Relaxed surfaces of In4As3Te (I-42m)

Miller indices refer to the conventional cell with roughly a = 6.4 Å, c = 12.8 Å. A slab's termination, or an adsorbate's site, needn't be the most stable one. Unless it was free, the lattice is the bulk crystal's, which may come from another functional.

A (112) slab (18 As, 24 In and 6 Te atoms), relaxed in r2SCAN+rVV10 with the first 24 atoms held:
48
Lattice="7.6942 0 0 0 17.7664 0 0 0 25.2268" pbc="T T F"
In 6.32 2.054 10.803
In 2.753 4.442 10.797
In 6.32 6.829 10.803
In 6.32 10.937 10.803
In 2.753 13.325 10.797
In 6.32 15.713 10.803
In 2.56 0 11.07
In 2.56 8.883 11.07
As 0 0 11.775
As 3.847 2.221 11.775
Te 0 4.442 11.775
As 3.847 6.662 11.775
As 0 8.883 11.775
As 3.847 11.104 11.775
Te 0 13.325 11.775
As 3.847 15.546 11.775
In 0.189 0 14.424
In 3.756 2.388 14.43
In 3.756 6.495 14.43
In 0.189 8.883 14.424
In 3.756 11.271 14.43
In 3.756 15.379 14.43
In 7.69 4.442 14.696
In 7.69 13.325 14.696
In 5.152 4.36 8.138
In 1.184 6.388 8.145
In 1.201 11.376 8.147
In 5.171 13.403 8.137
In 5.114 17.763 8.109
As 6.633 2.18 8.197
As 2.502 4.134 8.195
As 6.289 6.76 8.163
Te 2.663 8.872 8.193
As 6.308 11.003 8.161
As 2.523 13.626 8.188
As 6.642 15.592 8.194
Te 2.392 0.034 8.265
Te 5.117 8.861 15.419
Te 5.113 0.025 15.479
As 1.28 2.189 15.534
As 5.12 4.415 15.52
As 1.313 6.682 15.492
As 1.313 11.065 15.473
As 5.105 13.329 15.523
As 1.311 15.594 15.483
In 6.38 2.476 17.338
In 2.328 8.944 17.329
In 2.297 17.584 17.375

A (112) slab (9 As, 12 In and 3 Te atoms), relaxed in r2SCAN+rVV10 with the first 8 atoms held:
24
Lattice="7.6942 0 0 0 8.8832 0 0 0 22.5717" pbc="T T F"
In 6.32 2.054 10.803
In 2.753 4.442 10.797
In 6.32 6.829 10.803
In 2.56 0 11.07
As 0 0 11.775
As 3.847 2.221 11.775
Te 0 4.442 11.775
As 3.847 6.662 11.775
In 5.379 0 6.156
In 1.12 2.329 7.866
In 1.12 6.554 7.866
Te 2.746 0 8.034
As 2.656 4.442 8.04
As 6.277 1.979 8.08
As 6.277 6.904 8.08
In 5.374 4.442 8.317
In 0.213 0 14.535
In 3.762 2.426 14.563
In 3.762 6.457 14.563
In 7.68 4.442 14.839
Te 5.13 0 15.294
As 1.299 2.223 15.448
As 1.299 6.661 15.448
As 5.125 4.442 15.527

A (102) slab (15 As, 20 In and 5 Te atoms), relaxed in r2SCAN+rVV10:
40
Lattice="6.2814 0 0 0 17.7683 0 0 0 23.5504" pbc="T T F"
In 4.208 6.953 6.784
As 0.093 8.829 7.194
As 0.153 13.428 7.246
As 0.043 17.683 7.223
Te 6.265 4.458 7.256
In 5.398 11.094 7.809
In 5.064 2.069 7.959
In 5.059 15.512 8.002
In 1.62 0.007 9.349
As 3.115 6.707 9.457
In 1.26 8.607 9.494
Te 3.061 11.076 9.544
As 3.009 2.266 9.57
In 1.568 4.582 9.579
In 1.37 13.425 9.589
As 3.028 15.535 9.659
In 4.655 6.704 11.587
In 4.549 2.411 11.72
As 6.22 4.488 11.717
Te 6.236 0.002 11.775
As 6.192 8.886 11.775
As 6.22 13.284 11.834
In 4.549 15.361 11.831
In 4.655 11.068 11.964
As 3.028 2.238 13.892
In 1.37 4.347 13.962
Te 3.061 6.696 14.006
In 1.568 13.19 13.972
As 3.009 15.507 13.98
In 1.26 9.166 14.056
As 3.115 11.066 14.094
In 1.62 17.766 14.201
In 5.059 2.26 15.548
In 5.064 15.703 15.592
In 5.398 6.678 15.742
As 0.043 0.089 16.328
As 0.153 4.344 16.304
Te 6.265 13.314 16.295
As 0.093 8.943 16.357
In 4.208 10.82 16.767

A (111) slab (15 As, 20 In and 5 Te atoms), relaxed in r2SCAN+rVV10 with the first 16 atoms held:
40
Lattice="8.8832 0 0 -4.4416 13.3274 0 0 0 24.3233" pbc="T T F"
In 0 0.903 10.228
In 4.442 0.791 10.543
As 2.221 2.222 10.872
As 6.662 2.222 10.872
In -2.054 10.26 11.358
In 2.054 10.26 11.358
As 0 11.847 11.919
Te 4.442 11.847 11.919
In 4.442 6.826 12.322
In 0 6.715 12.637
As -2.221 8.145 12.966
As 2.221 8.145 12.966
In 2.054 2.856 13.452
In 6.829 2.856 13.452
As 0 4.443 14.013
Te 4.442 4.443 14.013
In 0 7.834 7.478
As 0 0.223 7.631
Te 4.442 0.053 7.714
In -2.461 11.924 8.071
In 2.461 11.924 8.071
As -2.094 9.481 8.791
As 2.094 9.481 8.791
In 2.332 4.268 8.925
In 6.551 4.268 8.925
In 4.442 8.339 9.025
As 4.442 5.882 9.841
Te 0 5.923 9.885
In 0 12.913 14.447
In 4.442 12.804 14.797
As 2.236 0.896 15.166
As 6.647 0.896 15.166
In -2.386 9.151 15.473
In 2.386 9.151 15.473
Te 0 10.595 16.128
In 0 5.983 16.159
As 4.442 10.59 16.244
In 4.442 6.17 16.341
As -2.16 7.058 17.183
As 2.16 7.058 17.183

A (110) slab (9 As, 12 In and 3 Te atoms), relaxed in r2SCAN+rVV10 with the first 8 atoms held:
24
Lattice="7.6942 0 0 -2.5662 7.2536 0 0 0 25.611" pbc="T T F"
In 3.938 2.655 11.612
As 3.847 0 11.779
As -1.283 3.627 11.779
In -1.192 6.282 11.946
As 0 0 13.999
In -0.189 2.649 13.999
Te 2.564 3.627 13.999
In 2.568 6.548 13.999
As -1.196 3.489 7.147
As 1.44 7.217 7.147
In 4.22 2.456 7.94
In -0.676 5.917 8.029
In -0.062 3.002 9.492
In 2.277 6.31 9.492
Te 7.637 0.041 9.644
As 2.536 3.646 9.591
In -1.25 6.323 16.12
As 3.814 0.032 16.166
As 6.37 3.647 16.166
In 3.876 2.699 16.5
In 0.193 2.831 18.215
In 2.524 6.127 18.215
Te -2.482 7.194 18.51
As 2.696 3.533 18.679

A (213) slab (15 As, 20 In and 5 Te atoms), relaxed in r2SCAN+rVV10 with the first 14 atoms held:
40
Lattice="7.6942 0 0 2.564 13.8096 0 0 0 25.7322" pbc="T T F"
As 5.13 11.905 10.98
In 5.319 2.638 11.203
As 6.413 0.238 11.563
In 1.192 4.94 11.836
Te 2.566 2.381 12.146
In 5.126 6.852 12.632
As 6.413 4.523 12.73
In 8.886 8.903 12.915
As 2.566 6.666 13.313
In 5.319 11.209 13.536
As 6.413 8.809 13.896
In 8.886 13.511 14.169
Te 2.566 10.952 14.479
In 2.562 1.613 14.965
Te 7.756 12.787 7.498
In 3.654 5.726 7.72
As 1.246 0.968 7.99
In 3.852 1.308 8.088
In 7.805 7.902 8.151
In 7.862 3.284 8.557
As 5.2 3.462 8.705
As 1.283 5.503 9.281
Te 5.146 7.571 9.837
In 3.67 9.89 10.22
In 7.743 12.085 10.163
As 8.804 9.641 10.354
In 1.178 0.335 10.545
As 6.42 13.076 15.039
In 6.187 3.734 15.303
As 7.658 1.438 15.631
In 2.738 5.826 15.873
As 3.814 3.435 16.392
In 6.32 8.108 16.538
Te 7.709 5.601 16.832
In 2.583 9.782 17.285
In 6.223 11.68 17.31
As 3.918 7.55 17.485
In 9.909 13.404 17.606
As 7.737 9.742 18.111
As 3.942 11.702 18.603

A (101) slab (18 As, 24 In and 6 Te atoms), relaxed in r2SCAN+rVV10 with the first 26 atoms held:
48
Lattice="7.6942 0 0 -2.5662 11.4685 0 0 0 31.1954" pbc="T T F"
As 1.283 2.867 11.384
As 3.847 8.601 11.384
In 0.189 5.205 12.031
In 2.753 10.94 12.031
Te 5.13 4.587 12.788
Te 0 10.321 12.788
In 1.192 1.317 13.546
In 3.756 7.051 13.546
As 6.413 0.573 14.193
As 1.283 6.307 14.193
In 5.126 2.739 15.051
In -0.004 8.473 15.051
As 2.566 2.293 15.598
As 5.13 8.027 15.598
In 1.192 4.498 16.144
In 3.756 10.233 16.144
As 6.413 4.013 17.002
As 1.283 9.747 17.002
In 2.755 0.618 17.649
In 5.319 6.352 17.649
Te 0.002 -0.001 18.407
Te 2.566 5.733 18.407
In 6.322 2.463 19.165
In 1.192 8.197 19.165
As 3.849 1.719 19.812
As -1.281 7.453 19.812
Te 2.82 9.15 7.342
In 5.801 6.703 7.589
As 3.628 5.118 8.409
As -1.361 10.655 8.453
In 1.231 10.954 8.61
In 2.481 7.249 9.4
In 0.118 1.216 9.673
As -0.078 6.745 9.929
As 5.167 1.244 10.042
In 3.743 3.534 10.405
In -1.347 8.971 10.536
In 2.524 3.834 20.74
In 5.277 9.625 20.822
As 2.625 9.219 21.15
As -0.075 3.394 21.245
In 6.247 5.636 21.812
In 3.922 0.079 22.007
In 6.881 1.049 22.522
In 2.305 7.027 22.583
As 3.847 4.954 22.721
As -1.231 10.916 22.772
Te -0.101 6.949 23.867

A (114) slab (12 As, 16 In and 4 Te atoms), relaxed in r2SCAN+rVV10 with the first 16 atoms held:
32
Lattice="8.8832 0 0 4.4416 10.8804 0 0 0 23.321" pbc="T T F"
As 0 0 9.739
Te 4.442 0 9.739
In 4.442 2.921 9.735
In 8.883 2.649 9.928
In 6.829 6.282 10.93
In 10.937 6.282 10.93
As 2.221 3.627 11.022
As 6.662 3.627 11.022
Te 4.442 7.254 12.304
As 8.883 7.254 12.304
In 4.442 10.176 12.299
In 8.883 9.903 12.492
In 2.388 2.656 13.494
In 6.495 2.656 13.494
As 2.221 0.001 13.586
As 6.662 0.001 13.586
Te 8.617 3.586 7.144
As 3.779 4.088 7.417
In 6.159 4.977 7.554
In 6.479 10.252 7.8
In 9.375 6.215 7.979
As 3.03 6.415 8.343
As 7.03 7.283 8.447
In 11.269 9.23 9.226
In 8.915 6.295 14.828
Te 8.879 3.413 14.884
As 4.443 3.263 15.006
In 4.467 5.888 15.108
In 5.868 9.18 15.464
In 11.925 9.186 15.465
As 6.725 6.882 16.205
As 11.095 6.879 16.215

A (103) slab (9 As, 12 In and 3 Te atoms), relaxed in r2SCAN+rVV10 with the first 10 atoms held:
24
Lattice="6.2814 0 0 -3.1407 11.3247 0 0 0 24.3306" pbc="T T F"
In 1.452 7.246 10.191
Te 3.141 9.584 10.655
In 4.593 0.598 11.119
As 0 2.615 11.526
In 4.829 4.829 11.802
As 0 6.971 12.397
In -1.452 9.113 12.992
As 3.141 0.002 13.268
In 1.452 2.019 13.676
Te 3.141 4.358 14.14
Te 0.003 3.393 7.205
As 0.21 7.813 7.918
In -1.141 5.607 8.334
As 3.405 0.943 8.777
In -0.869 9.953 8.907
In 1.636 2.836 9.393
As 3.057 5.138 9.867
In 1.374 6.829 14.662
In 1.998 11.044 14.944
As 3.212 8.725 15.067
In -0.776 3.982 15.809
As 0.275 1.617 16.021
As 0.2 6.093 16.862
In 3.957 7.307 17.516
